Relaxed point defects in CdLi4Ge2TeSe6 (C2)

Each is one defect in a periodic cell, named by the atoms that it adds and removes. Nearby atoms may have rearranged, and its site needn't be the most stable one. Unless it was free, the lattice is the bulk crystal's, which may come from another functional.

One Se vacancy (Cd4Ge8Li16Se23Te4, charge +2), loosely relaxed in r2SCAN:
55
Lattice="1.3459 5.9814 -9.1158 1.3459 -5.9814 -9.1158 -12.8958 0 0.0824" pbc="T T T"
Li -1.159 -0.04 -16.959
Se -3.16 1.313 -16.086
Ge -5.169 0.127 -15.676
Se -0.581 -1.714 -15.177
Se -7.05 1.322 -15.1
Li -8.794 -0.255 -14.174
Te -4.386 -1.514 -13.684
Te -10.856 1.605 -13.591
Li 0.308 -0.452 -13.273
Li -6.628 2.77 -13.156
Li -6.602 -3.311 -13.043
Se -8.275 -1.643 -12.162
Ge -10.183 -2.858 -11.585
Ge -10.155 3.148 -11.557
Ge -4.391 -0.306 -11.472
Se 0.863 4.501 -11.201
Se -5.618 -4.535 -11.075
Se 0.799 -1.556 -11.134
Se -5.714 1.499 -11.136
Li -1.189 -2.973 -10.432
Li -7.772 0.025 -10.365
Li -0.974 3.291 -10.141
Se -3.129 4.547 -9.905
Se -9.513 -4.29 -9.831
Se -3.141 -1.283 -9.843
Se -9.533 1.706 -9.789
Cd -11.537 -5.813 -9.05
Cd -5.139 -3.011 -8.952
Cd -11.483 0.082 -9.015
Cd -5.132 3.123 -8.944
Se -0.635 1.618 -8.36
Se -0.682 -4.294 -8.339
Se -7.071 -1.324 -8.306
Se -7.168 4.668 -8.303
Li -8.98 -2.939 -7.762
Li -2.586 0.143 -7.74
Li -9.045 3.044 -7.696
Se -10.956 -1.562 -6.995
Se -4.594 1.467 -6.967
Se -11.031 4.457 -7.026
Ge 0.023 -2.842 -6.604
Ge 0.019 3.089 -6.601
Ge -6.498 0.131 -6.523
Se -1.852 -1.571 -6.061
Se -8.407 1.324 -5.976
Li -3.732 -2.95 -5.36
Li -10.105 -0.265 -5.015
Li -3.496 2.623 -5.027
Te -5.834 -1.437 -4.498
Te -12.201 1.551 -4.485
Li -1.401 -0.222 -4.024
Se -9.576 -1.655 -2.994
Se -3.144 1.263 -2.999
Ge -5.093 0.111 -2.484
Li -8.994 0.069 -1.28

One Se vacancy (Cd4Ge8Li16Se23Te4, charge -2), loosely relaxed in r2SCAN:
55
Lattice="1.3459 5.9814 -9.1158 1.3459 -5.9814 -9.1158 -12.8958 0 0.0824" pbc="T T T"
Li -1.173 -0.004 -16.824
Ge -5.108 0.104 -15.51
Se -6.977 1.375 -14.887
Li -8.722 -0.281 -14.111
Li 1.228 -1.464 -13.882
Te 1.886 1.615 -13.626
Te -4.388 -1.347 -13.509
Li -6.503 -3.123 -13.059
Li -6.543 2.666 -12.785
Se -8.235 -1.631 -11.992
Ge -3.447 0.44 -11.515
Ge -10.237 3.175 -11.531
Ge -10.057 -3.027 -11.404
Se 0.87 -1.658 -11.307
Se -5.749 -4.583 -11.135
Se 0.867 4.621 -11.097
Se -5.649 1.405 -10.886
Li -1.196 3.386 -10.619
Li -1.181 -2.932 -10.434
Li -7.699 0.095 -10.254
Se -3.152 -1.459 -9.937
Se -3.162 4.705 -9.853
Se -9.671 1.72 -9.746
Se -9.382 -4.292 -9.483
Cd 1.101 0.104 -9.374
Se -1.108 1.472 -9.217
Cd -5.192 -2.883 -9.141
Cd -5.138 3.081 -8.952
Cd -11.452 -5.804 -8.822
Se -0.687 -4.245 -8.285
Se -7.177 -1.344 -8.214
Se -7.141 4.652 -8.172
Li -2.64 -0.063 -7.948
Li -9.14 3.125 -7.611
Li -9.039 -2.88 -7.463
Se -4.573 -4.572 -7.084
Se -11.093 -1.403 -7.085
Ge -0.145 2.554 -7.029
Se -4.552 1.366 -6.948
Se -11.191 4.445 -6.901
Ge -0.023 -2.765 -6.553
Ge -6.496 0.131 -6.491
Se -1.987 4 -6.321
Se -1.86 -1.461 -5.932
Se -8.392 1.348 -5.912
Li -3.769 -2.936 -5.444
Li -10.182 -0.214 -5.022
Li -3.752 2.819 -5.049
Te -5.867 -1.469 -4.446
Te -12.063 1.642 -4.375
Li -1.25 -0.028 -3.949
Se -3.22 1.337 -3.072
Se -9.653 -1.65 -3.014
Ge -5.141 0.163 -2.492
Li -9.029 -0.026 -1.159

One Se vacancy (Cd4Ge8Li16Se23Te4, charge +1, atomic moments summing to 0.6 μB), loosely relaxed in r2SCAN:
55
Lattice="1.3459 5.9814 -9.1158 1.3459 -5.9814 -9.1158 -12.8958 0 0.0824" pbc="T T T"
Li -1.163 -0.047 -16.942
Se -3.137 1.306 -16.078
Ge -5.149 0.101 -15.658
Se -0.568 -1.709 -15.155
Se -7.031 1.348 -15.14
Li -8.74 -0.231 -14.169
Te -4.39 -1.507 -13.72
Te -10.848 1.592 -13.577
Li 0.254 -0.422 -13.238
Li -6.532 -3.266 -13.128
Li -6.69 2.727 -13.112
Se -8.25 -1.626 -12.139
Ge -10.165 -2.839 -11.585
Ge -10.182 3.162 -11.544
Ge -4.867 -0.633 -11.252
Se -5.618 1.586 -11.174
Se 0.819 4.489 -11.161
Se -5.586 -4.487 -11.086
Se 0.792 -1.576 -11.131
Li -1.239 -2.99 -10.431
Li -7.689 0.159 -10.384
Li -1.049 3.261 -10.143
Se -3.05 -1.272 -9.854
Se -3.152 4.58 -9.89
Se -9.507 -4.287 -9.838
Se -9.569 1.71 -9.785
Cd -11.518 -5.815 -9.028
Cd -11.523 0.083 -9.022
Cd -5.171 3.069 -8.983
Cd -4.924 -2.983 -8.939
Se -6.984 -1.322 -8.355
Se -0.676 -4.308 -8.33
Se -0.656 1.619 -8.327
Se -7.152 4.699 -8.347
Li -8.918 -2.908 -7.795
Li -2.598 0.055 -7.748
Li -8.999 3.066 -7.713
Se -10.957 -1.578 -7.018
Se -4.565 1.44 -6.988
Se -11.011 4.454 -7.007
Ge 0.024 -2.856 -6.595
Ge 0.025 3.095 -6.584
Ge -6.472 0.117 -6.542
Se -1.834 -1.589 -5.99
Se -8.402 1.299 -6.021
Li -3.768 -2.954 -5.348
Li -10.102 -0.269 -5.062
Li -3.588 2.677 -5.041
Te -5.872 -1.444 -4.494
Te -12.171 1.557 -4.481
Li -1.372 -0.198 -3.99
Se -9.631 -1.619 -3.017
Se -3.156 1.269 -3.042
Ge -5.1 0.113 -2.501
Li -8.955 0.104 -1.309

One Te vacancy (Cd4Ge8Li16Se24Te3, charge +2), loosely relaxed in r2SCAN:
55
Lattice="1.3459 5.9814 -9.1158 1.3459 -5.9814 -9.1158 -12.8958 0 0.0824" pbc="T T T"
Li -1.376 0.004 -16.883
Ge -5.152 0.134 -15.645
Se -0.61 -1.643 -15.151
Se -7.069 1.339 -15.06
Li -8.633 -0.409 -14.214
Te -4.424 -1.428 -13.638
Li -6.524 -3.255 -13.077
Li -0.212 -0.381 -13.077
Li -6.453 2.668 -13.052
Se -1.787 1.347 -12.211
Se -8.234 -1.647 -12.127
Ge -10.153 -2.829 -11.584
Ge -3.703 0.137 -11.629
Se -5.58 -4.532 -11.146
Se 0.85 -1.511 -11.136
Se -5.58 1.452 -11.089
Ge -9.985 3.367 -11.069
Se 0.844 4.334 -11.119
Li -1.236 -2.926 -10.614
Li -7.479 -0.004 -10.391
Li -1.247 2.956 -10.37
Se -9.512 -4.347 -9.874
Se -3.054 -1.323 -9.872
Se -3.062 4.651 -9.863
Se -9.426 1.616 -9.722
Cd -5.121 -2.849 -9.117
Cd 1.302 0.188 -9.149
Cd -11.525 -5.787 -9.025
Cd -5.095 3.129 -9.05
Se -0.795 -4.347 -8.469
Se -7.15 -1.332 -8.293
Se -0.701 1.629 -8.286
Se -7.153 4.655 -8.288
Li -8.963 -3.031 -7.781
Li -2.681 0.058 -7.768
Li -8.972 3.035 -7.574
Se -4.629 -4.522 -7.073
Ge -0.222 -2.613 -7.1
Se -11.053 -1.644 -7.048
Se -4.628 1.452 -7.014
Se -11.051 4.465 -7.046
Ge -0.043 3.148 -6.581
Ge -6.501 0.106 -6.52
Se -1.938 -1.704 -5.964
Se -8.435 1.258 -5.913
Li -3.763 -3.311 -5.102
Li -3.667 2.724 -5.082
Li -10.244 -0.236 -5.044
Te -5.78 -1.457 -4.52
Te -12.22 1.613 -4.482
Li -1.298 -0.233 -4
Se -9.603 -1.693 -3.059
Se -3.109 1.248 -3.128
Ge -5.052 0.105 -2.521
Li -8.872 0.068 -1.26

One Te vacancy (Cd4Ge8Li16Se24Te3, charge -2), relaxed in r2SCAN:
55
Lattice="1.3459 5.9814 -9.1158 1.3459 -5.9814 -9.1158 -12.8958 0 0.0824" pbc="T T T"
Li -1.148 0.036 -16.952
Ge -5.142 0.146 -15.653
Se -0.533 -1.611 -15.104
Se -7.025 1.395 -15.07
Li -8.8 -0.201 -14.187
Te -4.425 -1.441 -13.641
Li -0.05 -0.185 -13.108
Li -6.551 2.827 -13.051
Li -6.534 -3.206 -12.982
Se -8.317 -1.611 -12.181
Se -1.827 1.394 -12.2
Ge -10.265 2.755 -11.87
Ge -10.219 -2.854 -11.601
Ge -3.713 0.143 -11.624
Se 0.84 -1.466 -11.168
Se -5.661 1.4 -11.151
Se 0.844 4.368 -11.205
Se -5.677 -4.534 -11.035
Li -1.137 -2.945 -10.472
Li -1.126 3.092 -10.406
Li -7.706 0.03 -10.328
Se -3.035 -1.299 -9.868
Se -3.133 4.649 -9.898
Se -9.584 -4.289 -9.835
Se -9.452 1.679 -9.72
Cd 1.148 -5.875 -9.268
Cd -5.193 3.12 -9.149
Cd -5.019 -2.864 -9.021
Cd -11.355 0.099 -8.903
Se -0.747 -4.297 -8.448
Se -7.076 -1.34 -8.265
Se -0.623 1.68 -8.33
Se -7.172 4.684 -8.293
Li -9.085 -2.888 -7.743
Li -2.455 -0.008 -7.699
Li -9.061 3.024 -7.696
Se -4.536 1.448 -7.131
Se -4.542 -4.575 -7.012
Se -11.04 4.504 -7.009
Se -11.058 -1.609 -6.949
Ge 0.017 3.12 -6.565
Ge -6.437 0.166 -6.539
Ge 0.05 -3.23 -6.29
Se -1.892 -1.735 -6.028
Se -8.317 1.372 -5.892
Li -3.666 2.775 -5.183
Li -3.652 -3.156 -5.101
Li -10.04 -0.365 -5.059
Te 0.672 1.531 -4.564
Te -5.774 -1.406 -4.522
Li -1.517 -0.362 -3.976
Se -3.236 1.38 -3.151
Se -9.658 -1.738 -3.008
Ge -5.115 0.173 -2.506
Li -9.102 -0.005 -1.341

One Te vacancy (Cd4Ge8Li16Se24Te3, charge +1, atomic moments summing to 0.6 μB), relaxed in r2SCAN:
55
Lattice="1.3459 5.9814 -9.1158 1.3459 -5.9814 -9.1158 -12.8958 0 0.0824" pbc="T T T"
Li -1.329 0.002 -16.891
Ge -5.142 0.136 -15.642
Se -0.592 -1.644 -15.134
Se -7.039 1.357 -15.039
Li -8.641 -0.355 -14.172
Te -4.424 -1.433 -13.631
Li -6.53 -3.259 -13.059
Li -0.204 -0.366 -13.055
Li -6.489 2.76 -13.039
Se -1.808 1.353 -12.19
Se -8.242 -1.65 -12.116
Ge -10.164 -2.838 -11.571
Ge -3.725 0.14 -11.619
Ge -10.133 3.016 -11.536
Se -5.622 -4.552 -11.117
Se 0.85 -1.505 -11.117
Se -5.625 1.429 -11.104
Se 0.824 4.334 -11.131
Li -1.218 -2.92 -10.575
Li -1.198 3.005 -10.378
Li -7.597 0.024 -10.343
Se -3.061 -1.321 -9.862
Se -3.083 4.65 -9.868
Se -9.517 -4.326 -9.842
Se -9.408 1.679 -9.693
Cd -11.499 -5.902 -9.118
Cd -5.108 -2.869 -9.106
Cd -11.479 0.23 -9.073
Cd -5.139 3.128 -9.09
Se -0.734 -4.351 -8.45
Se -7.125 -1.347 -8.278
Se -0.66 1.632 -8.29
Se -7.159 4.668 -8.276
Li -8.977 -3.011 -7.753
Li -2.641 0.077 -7.77
Li -9.016 3.061 -7.612
Se -4.597 -4.537 -7.06
Ge -0.194 -2.601 -7.092
Se -11.041 -1.607 -7.022
Se -4.613 1.462 -7.047
Se -11.052 4.496 -6.992
Ge -0.022 3.137 -6.565
Ge -6.483 0.117 -6.524
Se -1.923 -1.688 -5.969
Se -8.41 1.28 -5.926
Li -3.73 -3.302 -5.1
Li -3.676 2.737 -5.107
Li -10.163 -0.26 -4.985
Te -5.746 -1.447 -4.523
Te -12.217 1.587 -4.464
Li -1.339 -0.255 -3.917
Se -3.15 1.3 -3.122
Se -9.612 -1.698 -3.034
Ge -5.072 0.123 -2.511
Li -8.959 0.019 -1.283

One Li vacancy (Cd4Ge8Li15Se24Te4, charge -1), loosely relaxed in r2SCAN:
55
Lattice="1.3459 5.9814 -9.1158 1.3459 -5.9814 -9.1158 -12.8958 0 0.0824" pbc="T T T"
Li -1.187 0.024 -16.895
Ge -5.077 0.125 -15.631
Se -0.572 -1.64 -15.115
Se -6.986 1.325 -15.056
Li -8.775 -0.255 -14.198
Te -4.384 -1.459 -13.619
Te -10.855 1.538 -13.611
Li -0.081 -0.231 -13.086
Li -6.53 -3.231 -13.035
Li -6.539 2.744 -13.034
Se -8.331 -1.69 -12.182
Se -1.841 1.363 -12.193
Ge -10.245 -2.91 -11.612
Ge -3.728 0.136 -11.606
Ge -10.221 3.152 -11.592
Se -5.634 -4.547 -11.088
Se 0.787 -1.556 -11.13
Se -5.661 1.397 -11.089
Li -1.212 -3.016 -10.481
Li -1.129 3.11 -10.465
Li -7.704 0.007 -10.397
Se -3.058 -1.322 -9.854
Se -9.561 -4.332 -9.828
Se -9.561 1.684 -9.826
Se -3.107 4.63 -9.847
Cd -5.091 -2.873 -9.071
Cd 1.329 0.105 -9.099
Cd -5.109 3.078 -9.065
Se -0.678 1.701 -8.36
Se -0.669 -4.314 -8.345
Se -7.122 -1.328 -8.287
Se -7.11 4.661 -8.275
Li -9.004 -2.991 -7.742
Li -2.514 0.014 -7.716
Li -9.009 3.009 -7.721
Se -4.528 -4.537 -7.035
Se -10.972 -1.571 -7.018
Se -4.572 1.422 -7.025
Se -11.02 4.404 -7.022
Ge -0.016 -2.843 -6.583
Ge -6.478 0.117 -6.505
Ge -0.017 3.093 -6.541
Se -1.802 -1.571 -5.906
Se -8.385 1.334 -5.931
Li -3.592 -3.152 -5.106
Li -10.233 -0.204 -5.022
Li -3.572 2.678 -5.048
Te -5.788 -1.459 -4.499
Te 0.467 1.502 -4.518
Se -3.099 1.194 -3.079
Se -9.621 -1.658 -3.045
Ge -5.056 0.138 -2.489
Se -0.535 -1.45 -2.214
Li -9.005 0.031 -1.274
Cd -0.057 0.044 -0.074

One Cd vacancy (Cd3Ge8Li16Se24Te4, charge -2), relaxed in r2SCAN:
55
Lattice="1.3459 5.9814 -9.1158 1.3459 -5.9814 -9.1158 -12.8958 0 0.0824" pbc="T T T"
Li -1.051 0.044 -16.876
Ge -5.101 0.126 -15.662
Se -0.585 -1.706 -15.107
Se -6.988 1.341 -15.075
Li -8.826 -0.313 -14.361
Te -4.412 -1.452 -13.634
Te -10.844 1.549 -13.638
Li -0.053 -0.222 -13.141
Li -6.56 -3.218 -13.022
Li -6.546 2.718 -13.034
Se -8.306 -1.588 -12.264
Se -1.832 1.356 -12.199
Ge -10.152 -2.856 -11.558
Ge -3.715 0.123 -11.613
Ge -10.236 3.107 -11.584
Se 0.819 -1.515 -11.182
Se -5.699 -4.591 -11.08
Se -5.635 1.4 -11.086
Se 0.937 4.45 -10.989
Li -1.085 -3.011 -10.36
Li -7.666 -0.024 -10.411
Li -1.053 3.046 -10.407
Se -3.063 -1.362 -9.874
Se -3.072 4.644 -9.868
Se -9.641 -4.3 -9.847
Se -9.499 1.623 -9.841
Cd -5.104 -2.9 -9.078
Cd 1.342 0.119 -9.124
Cd -5.107 3.119 -9.08
Se -0.577 -4.302 -8.3
Se -7.142 -1.364 -8.276
Se -0.705 1.626 -8.316
Se -7.137 4.641 -8.283
Li -9.125 -3.007 -7.786
Li -2.54 -0.016 -7.739
Li -9.155 3.045 -7.743
Se -11.141 4.46 -7.162
Se -4.511 -4.588 -7.071
Se -4.572 1.408 -7.065
Se -11.031 -1.508 -6.975
Ge -0.059 -2.852 -6.596
Ge 0.035 3.11 -6.57
Ge -6.489 0.124 -6.537
Se -1.901 -1.581 -5.884
Se -8.371 1.355 -5.95
Li -3.644 -3.217 -5.125
Li -3.655 2.717 -5.111
Li -10.152 -0.226 -5.01
Te -5.791 -1.449 -4.517
Te 0.639 1.55 -4.52
Li -1.377 -0.311 -3.786
Se -3.215 1.341 -3.072
Se -9.615 -1.705 -3.044
Ge -5.107 0.128 -2.487
Li -9.164 0.044 -1.267

One Cd vacancy (Cd3Ge8Li16Se24Te4, charge -1, atomic moments summing to 0.6 μB), relaxed in r2SCAN:
55
Lattice="1.3459 5.9814 -9.1158 1.3459 -5.9814 -9.1158 -12.8958 0 0.0824" pbc="T T T"
Li -1.066 0.045 -16.891
Ge -5.088 0.126 -15.664
Se -0.614 -1.703 -15.121
Se -6.984 1.341 -15.088
Li -8.829 -0.272 -14.377
Te -4.409 -1.448 -13.632
Te -10.851 1.564 -13.587
Li -0.088 -0.221 -13.15
Li -6.547 -3.215 -13.035
Li -6.527 2.709 -13.043
Se -8.324 -1.6 -12.275
Se -1.828 1.357 -12.197
Ge -10.193 -2.835 -11.589
Ge -3.711 0.12 -11.608
Ge -10.177 3.096 -11.543
Se 0.791 -1.506 -11.193
Se -5.703 -4.576 -11.084
Se -5.631 1.398 -11.091
Se 0.961 4.446 -10.947
Li -1.088 -3.015 -10.354
Li -7.642 -0.032 -10.419
Li -1.089 3.045 -10.403
Se -9.725 -4.318 -9.877
Se -3.057 -1.364 -9.865
Se -3.078 4.649 -9.868
Se -9.487 1.604 -9.813
Cd -5.107 -2.892 -9.08
Cd 1.34 0.104 -9.123
Cd -5.106 3.109 -9.083
Se -0.497 -4.325 -8.267
Se -7.149 -1.365 -8.286
Se -0.723 1.603 -8.341
Se -7.128 4.649 -8.288
Li -9.113 -3.016 -7.793
Li -9.113 3.048 -7.757
Li -2.565 -0.031 -7.726
Se -11.172 4.451 -7.201
Se -4.508 -4.573 -7.07
Se -4.577 1.404 -7.064
Se -10.998 -1.502 -6.963
Ge -0.003 -2.84 -6.556
Ge -0.034 3.093 -6.608
Ge -6.494 0.123 -6.544
Se -8.375 1.36 -5.956
Se -1.878 -1.61 -5.877
Li -3.662 -3.22 -5.11
Li -3.68 2.709 -5.104
Li -10.108 -0.228 -4.998
Te 0.659 1.564 -4.565
Te -5.795 -1.441 -4.52
Li -1.381 -0.268 -3.769
Se -3.22 1.345 -3.059
Se -9.59 -1.702 -3.021
Ge -5.118 0.13 -2.486
Li -9.154 0.054 -1.251

One Ge vacancy (Cd4Ge7Li16Se24Te4, charge -4), loosely relaxed in r2SCAN:
55
Lattice="1.3459 5.9814 -9.1158 1.3459 -5.9814 -9.1158 -12.8958 0 0.0824" pbc="T T T"
Li -1.297 0.025 -16.813
Se -3.237 1.424 -16.016
Ge -5.109 0.009 -15.447
Se -7.028 1.368 -15.079
Se -0.61 -1.609 -14.991
Li -8.622 -0.277 -14.145
Li -2.066 2.397 -13.899
Te -10.711 1.599 -13.685
Te -4.356 -1.149 -13.316
Li -6.243 -3.126 -13.053
Li 0.124 -0.219 -13.091
Li -6.674 2.75 -12.93
Se -8.209 -1.704 -12.116
Se -1.313 1.203 -11.809
Ge -10.211 3.237 -11.677
Ge -10.101 -2.958 -11.587
Se 0.815 -1.801 -11.239
Se -5.661 -4.591 -11.065
Se -5.72 1.512 -11.122
Se 0.794 4.536 -11.145
Li -1.321 -3.062 -10.355
Li -7.554 0.125 -10.35
Li -1.264 3.156 -10.409
Cd 0.681 0.68 -10.146
Se -3.078 -1.435 -9.986
Se -9.731 1.694 -9.94
Se -9.42 -4.354 -9.776
Se -3.173 4.67 -9.788
Cd -5.324 2.982 -9.162
Cd -11.45 -5.863 -8.984
Cd -4.833 -2.9 -8.979
Se -0.646 -4.435 -8.296
Se -7.072 -1.355 -8.255
Se -0.875 1.78 -8.247
Se -7.179 4.644 -8.228
Li -2.67 -0.209 -7.905
Li -9.043 -2.892 -7.691
Li -9 2.932 -7.735
Se -11.161 -1.459 -7.322
Se -4.515 1.4 -7.017
Se -11.016 4.388 -6.957
Ge 0.027 -2.837 -6.65
Ge -6.38 0.069 -6.499
Ge -0.091 3.138 -6.512
Se -1.924 -1.775 -5.938
Se -8.265 1.328 -5.884
Li -10.135 -0.289 -5.381
Li -3.935 2.888 -5.019
Te -5.762 -1.546 -4.473
Te -12.152 1.482 -4.533
Li -1.45 -0.207 -4.029
Se -9.74 -1.443 -3.179
Se -3.248 1.288 -3.126
Ge -5.137 0.071 -2.482
Li -8.915 -0.053 -1.226

One Ge vacancy (Cd4Ge7Li16Se24Te4, charge -3, atomic moments summing to 0.6 μB), loosely relaxed in r2SCAN:
55
Lattice="1.3459 5.9814 -9.1158 1.3459 -5.9814 -9.1158 -12.8958 0 0.0824" pbc="T T T"
Li -1.285 -0.006 -16.86
Se -3.215 1.405 -16.028
Ge -5.105 0.029 -15.446
Se -7.073 1.325 -15.178
Se -0.608 -1.585 -14.987
Li -8.65 -0.285 -14.142
Li -2.002 2.359 -13.928
Te -10.69 1.624 -13.69
Te -4.391 -0.909 -13.056
Li 0.179 -0.222 -13.093
Li -6.653 2.782 -13.128
Li -6.232 -3.073 -12.985
Se -8.25 -1.728 -12.126
Se -1.268 1.193 -11.807
Ge -10.181 3.233 -11.669
Ge -10.127 -3.003 -11.589
Se -5.914 1.391 -11.272
Se 0.807 -1.814 -11.248
Se 0.838 4.559 -11.161
Se -5.668 -4.604 -11.048
Li -1.18 3.166 -10.445
Li -1.352 -3.008 -10.342
Li -7.734 0.016 -10.33
Cd 0.702 0.62 -10.085
Se -3.145 -1.374 -10.008
Se -9.728 1.701 -9.908
Se -3.169 4.604 -9.85
Se -9.422 -4.361 -9.765
Cd -5.197 2.859 -9.232
Cd -11.463 -5.854 -8.969
Cd -4.85 -2.91 -8.987
Se -0.656 -4.407 -8.306
Se -0.888 1.799 -8.27
Se -7.071 -1.349 -8.24
Se -7.076 4.541 -8.206
Li -2.65 -0.179 -7.894
Li -9.084 -2.852 -7.72
Li -9.013 2.947 -7.704
Se -11.174 -1.411 -7.31
Se -4.511 1.425 -7.01
Se -11.044 4.391 -6.945
Ge 0.029 -2.819 -6.654
Ge -6.392 0.093 -6.499
Ge -0.105 3.126 -6.51
Se -1.936 -1.768 -5.955
Se -8.241 1.364 -5.839
Li -10.109 -0.28 -5.333
Li -3.888 2.933 -4.964
Te -5.708 -1.541 -4.512
Te -12.175 1.456 -4.538
Li -1.48 -0.21 -4.03
Se -9.669 -1.475 -3.135
Se -3.258 1.311 -3.094
Ge -5.147 0.073 -2.495
Li -8.91 -0.073 -1.157

One interstitial Se atom (Cd4Ge8Li16Se25Te4, charge -2), loosely relaxed in r2SCAN:
57
Lattice="1.3459 5.9814 -9.1158 1.3459 -5.9814 -9.1158 -12.8958 0 0.0824" pbc="T T T"
Li -1.484 0.065 -16.85
Ge -4.922 0.384 -16.146
Se -0.44 -1.684 -15.169
Se -6.813 1.337 -15.104
Se -3.29 -0.59 -14.868
Li -2.418 2.123 -14.592
Li -8.556 -0.275 -14.24
Te -10.803 1.404 -13.646
Li -0.144 -0.233 -13.099
Li -6.331 2.735 -13.065
Te -4.64 -1.908 -12.273
Se -1.796 1.484 -12.216
Se -8.37 -1.698 -12.148
Ge -10.286 -2.892 -11.57
Ge -10.19 3.016 -11.65
Ge -3.576 0.227 -11.346
Se 0.657 -1.658 -11.146
Se 0.837 4.338 -11.131
Se -5.536 1.59 -10.987
Li -7.55 0.124 -10.534
Li -1.478 -2.976 -10.35
Li -1.156 2.944 -10.31
Se -9.55 1.569 -9.889
Se -3.009 4.647 -9.882
Se -9.55 -4.332 -9.821
Cd -5.106 -2.187 -9.556
Se -2.688 -0.864 -9.404
Cd 1.296 0.021 -9.169
Cd -11.544 -5.914 -9.031
Cd -5.104 3.267 -9.012
Se -7.224 4.743 -8.489
Se -7.258 -1.132 -8.373
Se -0.704 -4.425 -8.329
Se -0.584 1.611 -8.198
Se -4.65 -4.047 -7.837
Li -8.924 2.968 -7.831
Li -8.926 -2.994 -7.717
Li -2.505 0.227 -7.22
Se -11.01 -1.651 -7.057
Se -10.839 4.4 -7.044
Se -4.648 1.597 -6.945
Ge -0.007 -2.968 -6.59
Ge -6.488 0.17 -6.555
Ge 0.148 3.123 -6.528
Se -8.438 1.33 -5.992
Se -1.924 -1.88 -5.87
Li -10.122 -0.316 -5.126
Li -3.958 2.977 -4.932
Te -5.594 -1.572 -4.754
Te -12.179 1.475 -4.446
Li -1.418 -0.345 -3.942
Li -8.143 2.532 -3.901
Se -9.637 -1.774 -3.164
Se -3.168 1.258 -3.134
Ge -5.071 -0.036 -2.643
Se -7.059 1.045 -2.203
Li -9.145 -0.059 -1.461

One interstitial Se atom (Cd4Ge8Li16Se25Te4, charge -1, atomic moments summing to 0.6 μB), loosely relaxed in r2SCAN:
57
Lattice="1.3459 5.9814 -9.1158 1.3459 -5.9814 -9.1158 -12.8958 0 0.0824" pbc="T T T"
Li -1.377 0.089 -16.872
Ge -5.051 0.409 -16.138
Se -0.487 -1.675 -15.136
Se -6.916 1.366 -15.109
Se -3.464 -0.584 -14.771
Li -2.42 2.296 -14.437
Li -8.624 -0.279 -14.232
Te -10.8 1.441 -13.627
Li -0.09 -0.229 -13.084
Li -6.361 2.715 -13.054
Te -4.54 -1.844 -12.634
Se -8.329 -1.693 -12.162
Se -1.764 1.424 -12.149
Ge -10.247 -2.881 -11.57
Ge -10.169 3.041 -11.628
Ge -3.582 0.189 -11.321
Se 0.716 -1.624 -11.149
Se 0.854 4.364 -11.137
Se -5.549 1.525 -10.997
Li -7.59 0.107 -10.5
Li -1.326 -2.984 -10.343
Li -1.158 3.009 -10.325
Se -9.541 1.597 -9.862
Se -3.058 4.666 -9.86
Se -9.53 -4.316 -9.82
Cd -5.129 -2.477 -9.666
Se -2.829 -1.076 -9.447
Cd 1.295 0.069 -9.157
Cd -11.519 -5.906 -9.034
Cd -5.142 3.233 -9.031
Se -7.244 4.751 -8.505
Se -7.168 -1.23 -8.415
Se -0.672 -4.409 -8.321
Se -0.646 1.626 -8.241
Li -8.953 2.983 -7.802
Se -4.636 -4.113 -7.663
Li -8.973 -2.936 -7.735
Li -2.527 0.146 -7.328
Se -11.038 -1.605 -7.044
Se -4.625 1.572 -6.977
Se -10.901 4.388 -7.03
Ge -0.008 -2.949 -6.572
Ge -6.457 0.131 -6.604
Ge 0.087 3.109 -6.543
Se -8.42 1.27 -6.047
Se -1.931 -1.857 -5.863
Li -10.122 -0.324 -5.116
Li -3.745 2.849 -4.966
Te -5.656 -1.517 -4.672
Te -12.185 1.498 -4.459
Li -1.398 -0.337 -3.954
Li -8.139 2.536 -3.972
Se -9.608 -1.76 -3.146
Se -3.118 1.26 -3.071
Ge -5.056 0.038 -2.593
Se -7.025 1.228 -2.128
Li -9.119 0 -1.471

One interstitial Te atom (Cd4Ge8Li16Se24Te5, charge -2), loosely relaxed in r2SCAN:
57
Lattice="1.3459 5.9814 -9.1158 1.3459 -5.9814 -9.1158 -12.8958 0 0.0824" pbc="T T T"
Li -1.304 -0.21 -16.974
Se -3.196 1.273 -16.061
Se -9.671 -1.392 -16.011
Ge -5.102 -0.005 -15.677
Se -6.996 1.21 -15.127
Se -0.507 -1.555 -14.975
Li -8.513 -0.412 -13.963
Li -2.836 2.718 -14.033
Te -4.396 -1.522 -13.615
Te -10.357 1.466 -13.459
Li -6.813 2.687 -13.111
Li 0.242 -0.035 -13.05
Li -6.393 -3.253 -12.774
Se -1.793 1.378 -12.253
Se -8.186 -1.764 -11.913
Ge -3.679 0.133 -11.701
Ge -10.059 3.153 -11.606
Ge -10.22 -2.849 -11.482
Se 0.855 4.429 -11.301
Se -5.648 1.387 -11.243
Se 0.835 -1.474 -11.013
Se -5.483 -4.422 -10.807
Li -1.157 -3.002 -10.553
Li -1.106 3.076 -10.508
Li -7.661 0.09 -10.3
Se -2.95 -1.248 -9.953
Se -3.131 4.504 -9.954
Se -9.66 -4.395 -9.764
Se -9.36 1.894 -9.698
Cd -5.22 3.044 -9.206
Cd 1.123 -5.912 -9.145
Cd -11.302 0.251 -8.997
Cd -4.792 -2.691 -8.704
Se -1.009 -4.532 -8.621
Se -0.54 1.87 -8.369
Se -7.144 4.645 -8.381
Se -6.972 -1.239 -8.213
Li -2.432 0.155 -7.878
Li -8.874 -3.034 -7.787
Li -9.041 3.197 -7.619
Se -4.491 1.547 -7.124
Se -10.367 -1.237 -7.044
Te -0.074 -1.378 -6.649
Ge -6.392 0.283 -6.479
Ge 0.025 3.209 -6.5
Se -2.966 -1.686 -6.277
Ge -1.209 -3.697 -6.237
Se -8.172 1.652 -5.846
Li -3.595 2.77 -5.122
Li -9.943 0.026 -5.001
Te 0.623 1.587 -4.488
Te -6.072 -1.301 -4.405
Li -1.643 -0.575 -4.295
Se -3.156 1.213 -3.197
Se -9.546 -1.49 -2.999
Ge -5.093 0.16 -2.441
Li -8.958 0.184 -1.243
